Relaxed structures: Cu(001) on Nb2C(0001) (anti-CdI2 structure)

The metal film is strained to fit the substrate, and the learned potential PET-MAD placed it. DFT then relaxed the substrate's upper half and the film's two nearest planes, with the rest of the film rigid.

The interface (24 C, 64 Cu and 48 Nb atoms), relaxed in r2SCAN+rVV10:
136
Lattice="-1.5635 8.124 0 -12.5077 0 0 0 0 26.1543" pbc="T T F"
Nb -10.944 0.903 5.5
Nb -7.817 0.903 5.5
Nb -4.691 0.903 5.5
Nb -1.563 0.903 5.5
Nb -12.508 3.611 5.5
Nb -9.381 3.611 5.5
Nb -6.254 3.611 5.5
Nb -3.127 3.611 5.5
Nb -10.944 6.319 5.5
Nb -7.817 6.319 5.5
Nb -4.691 6.319 5.5
Nb -1.563 6.319 5.5
C -9.381 0 6.696
C -6.254 0 6.696
C -3.127 0 6.696
C 0 0 6.696
C -10.944 2.708 6.696
C -7.817 2.708 6.696
C -4.69 2.708 6.696
C -1.563 2.708 6.696
C -12.508 5.416 6.696
C -9.381 5.416 6.696
C -6.254 5.416 6.696
C -3.127 5.416 6.696
Nb -12.508 1.805 7.938
Nb -9.381 1.805 7.938
Nb -6.254 1.805 7.938
Nb -3.127 1.805 7.938
Nb -10.944 4.513 7.938
Nb -7.817 4.513 7.938
Nb -4.69 4.513 7.938
Nb -1.563 4.513 7.938
Nb -12.508 7.221 7.938
Nb -9.381 7.221 7.938
Nb -6.254 7.221 7.938
Nb -3.127 7.221 7.938
Nb -10.941 0.923 10.437
Nb -4.681 0.871 10.437
Nb -1.56 0.9 10.432
Nb -12.501 3.636 10.445
Nb -9.368 3.614 10.445
Nb -6.253 3.582 10.434
Nb -3.121 3.6 10.443
Nb -10.946 6.33 10.442
Nb -7.814 6.307 10.441
Nb -4.676 6.297 10.439
Nb -1.55 6.325 10.447
Nb -7.803 0.902 10.454
C -6.249 5.394 11.636
C -12.498 0.027 11.674
C -9.374 0.034 11.655
C -10.946 2.738 11.672
C -7.795 2.692 11.701
C -4.671 2.671 11.65
C -1.573 2.718 11.656
C -12.502 5.435 11.716
C -9.358 5.431 11.666
C -3.135 5.39 11.669
C -7.81 8.1 11.68
C -4.677 8.079 11.676
Nb -3.107 1.742 12.891
Nb -6.191 1.776 12.92
Nb -12.526 1.859 12.878
Nb -9.397 1.854 12.911
Nb -7.786 4.511 12.919
Nb -4.739 4.459 12.884
Nb -1.578 4.522 12.915
Nb -10.884 4.566 12.904
Nb -9.412 7.246 12.914
Nb -6.263 7.175 12.902
Nb -3.067 7.179 12.883
Nb -12.467 7.283 12.908
Cu -6.843 0.386 15.121
Cu -4.449 0.383 15.076
Cu -9.222 0.514 15.104
Cu -11.58 1.012 15.092
Cu -1.584 1.949 15.117
Cu -4.167 2.821 15.055
Cu -6.66 3.113 15.109
Cu -9.126 3.405 15.078
Cu -11.614 3.493 15.097
Cu -3.595 5.267 15.074
Cu -6.149 5.585 15.072
Cu -8.671 5.921 15.104
Cu -11.221 6.182 15.071
Cu -1.362 6.775 15.072
Cu -3.769 7.716 15.223
Cu -1.325 4.353 15.394
Cu -0.602 0.352 16.926
Cu -5.52 1.542 16.927
Cu -7.965 1.882 16.876
Cu -10.383 2.281 16.913
Cu -5.208 4.053 16.926
Cu -7.654 4.485 16.933
Cu -10.107 4.84 16.899
Cu -7.307 7.056 16.877
Cu -9.772 7.374 16.943
Cu -3.08 0.98 17
Cu -12.821 2.836 17.049
Cu -2.804 3.434 16.993
Cu -12.496 5.421 17.005
Cu -4.915 6.527 16.974
Cu -12.223 7.864 16.95
Cu -2.467 5.976 17.053
Cu -6.864 0.372 18.755
Cu -9.307 0.88 18.755
Cu -11.75 1.388 18.755
Cu -1.685 1.895 18.755
Cu -4.128 2.403 18.755
Cu -6.571 2.911 18.755
Cu -9.014 3.419 18.755
Cu -11.457 3.926 18.755
Cu -1.392 4.434 18.755
Cu -3.835 4.942 18.755
Cu -6.278 5.45 18.755
Cu -8.72 5.957 18.755
Cu -11.163 6.465 18.755
Cu -13.606 6.973 18.755
Cu -3.541 7.481 18.755
Cu -5.984 7.988 18.755
Cu -0.61 0.372 20.535
Cu -3.053 0.88 20.535
Cu -5.496 1.388 20.535
Cu -7.939 1.895 20.535
Cu -10.382 2.403 20.535
Cu -12.825 2.911 20.535
Cu -2.76 3.419 20.535
Cu -5.203 3.926 20.535
Cu -7.646 4.434 20.535
Cu -10.089 4.942 20.535
Cu -12.532 5.45 20.535
Cu -2.467 5.957 20.535
Cu -4.91 6.465 20.535
Cu -7.352 6.973 20.535
Cu -9.795 7.481 20.535
Cu -12.238 7.988 20.535

The substrate's slab alone (24 C and 48 Nb atoms), relaxed in r2SCAN+rVV10:
72
Lattice="-1.5635 8.124 0 -12.5077 0 0 0 0 26.1543" pbc="T T F"
Nb -10.944 0.903 5.5
Nb -7.817 0.903 5.5
Nb -4.691 0.903 5.5
Nb -1.563 0.903 5.5
Nb -12.508 3.611 5.5
Nb -9.381 3.611 5.5
Nb -6.254 3.611 5.5
Nb -3.127 3.611 5.5
Nb -10.944 6.319 5.5
Nb -7.817 6.319 5.5
Nb -4.691 6.319 5.5
Nb -1.563 6.319 5.5
C -9.381 0 6.696
C -6.254 0 6.696
C -3.127 0 6.696
C 0 0 6.696
C -10.944 2.708 6.696
C -7.817 2.708 6.696
C -4.69 2.708 6.696
C -1.563 2.708 6.696
C -12.508 5.416 6.696
C -9.381 5.416 6.696
C -6.254 5.416 6.696
C -3.127 5.416 6.696
Nb -12.508 1.805 7.938
Nb -9.381 1.805 7.938
Nb -6.254 1.805 7.938
Nb -3.127 1.805 7.938
Nb -10.944 4.513 7.938
Nb -7.817 4.513 7.938
Nb -4.69 4.513 7.938
Nb -1.563 4.513 7.938
Nb -12.508 7.221 7.938
Nb -9.381 7.221 7.938
Nb -6.254 7.221 7.938
Nb -3.127 7.221 7.938
Nb -10.944 0.912 10.46
Nb -7.817 0.912 10.46
Nb -4.69 0.912 10.46
Nb -1.563 0.912 10.46
Nb -12.507 3.62 10.46
Nb -9.38 3.62 10.46
Nb -6.253 3.62 10.46
Nb -3.126 3.62 10.46
Nb -10.944 6.328 10.46
Nb -7.817 6.328 10.46
Nb -4.69 6.328 10.46
Nb -1.563 6.328 10.46
C -12.506 0.007 11.699
C -9.379 0.007 11.699
C -6.253 0.007 11.699
C -3.126 0.007 11.699
C -10.943 2.716 11.699
C -7.816 2.716 11.699
C -4.689 2.716 11.699
C -1.562 2.716 11.699
C -12.506 5.423 11.699
C -9.379 5.423 11.699
C -6.253 5.423 11.699
C -3.126 5.423 11.699
Nb -12.505 1.812 12.897
Nb -9.378 1.812 12.897
Nb -6.252 1.812 12.897
Nb -3.124 1.812 12.897
Nb -10.942 4.521 12.897
Nb -7.815 4.521 12.897
Nb -4.688 4.521 12.897
Nb -1.561 4.521 12.897
Nb -12.505 7.229 12.897
Nb -9.378 7.229 12.897
Nb -6.251 7.229 12.897
Nb -3.124 7.229 12.897

The strained film alone (64 Cu atoms), relaxed in r2SCAN+rVV10:
64
Lattice="-1.5635 8.124 0 -12.5077 0 0 0 0 26.1543" pbc="T T F"
Cu -6.845 0.355 15.124
Cu -9.288 0.863 15.124
Cu -11.731 1.371 15.124
Cu -1.666 1.879 15.124
Cu -4.109 2.386 15.124
Cu -6.552 2.894 15.124
Cu -8.995 3.402 15.124
Cu -11.438 3.91 15.124
Cu -1.373 4.417 15.124
Cu -3.816 4.925 15.124
Cu -6.259 5.433 15.124
Cu -8.702 5.941 15.124
Cu -11.145 6.448 15.124
Cu -13.588 6.956 15.124
Cu -3.523 7.464 15.124
Cu -5.966 7.972 15.124
Cu -0.593 0.357 16.876
Cu -3.036 0.865 16.876
Cu -5.479 1.372 16.876
Cu -7.922 1.88 16.876
Cu -10.365 2.388 16.876
Cu -12.808 2.896 16.876
Cu -2.743 3.403 16.876
Cu -5.186 3.911 16.876
Cu -7.628 4.419 16.876
Cu -10.071 4.927 16.876
Cu -12.514 5.434 16.876
Cu -2.45 5.942 16.876
Cu -4.892 6.45 16.876
Cu -7.335 6.958 16.876
Cu -9.778 7.465 16.876
Cu -12.221 7.973 16.876
Cu -6.848 0.358 18.703
Cu -9.291 0.866 18.703
Cu -11.734 1.374 18.703
Cu -1.669 1.882 18.703
Cu -4.112 2.389 18.703
Cu -6.555 2.897 18.703
Cu -8.998 3.405 18.703
Cu -11.441 3.913 18.703
Cu -1.376 4.42 18.703
Cu -3.819 4.928 18.703
Cu -6.262 5.436 18.703
Cu -8.705 5.944 18.703
Cu -11.148 6.452 18.703
Cu -13.591 6.959 18.703
Cu -3.526 7.467 18.703
Cu -5.969 7.975 18.703
Cu -0.594 0.359 20.483
Cu -3.037 0.866 20.483
Cu -5.48 1.374 20.483
Cu -7.923 1.882 20.483
Cu -10.366 2.39 20.483
Cu -12.809 2.897 20.483
Cu -2.744 3.405 20.483
Cu -5.187 3.913 20.483
Cu -7.63 4.421 20.483
Cu -10.073 4.928 20.483
Cu -12.516 5.436 20.483
Cu -2.451 5.944 20.483
Cu -4.894 6.452 20.483
Cu -7.337 6.959 20.483
Cu -9.78 7.467 20.483
Cu -12.223 7.975 20.483
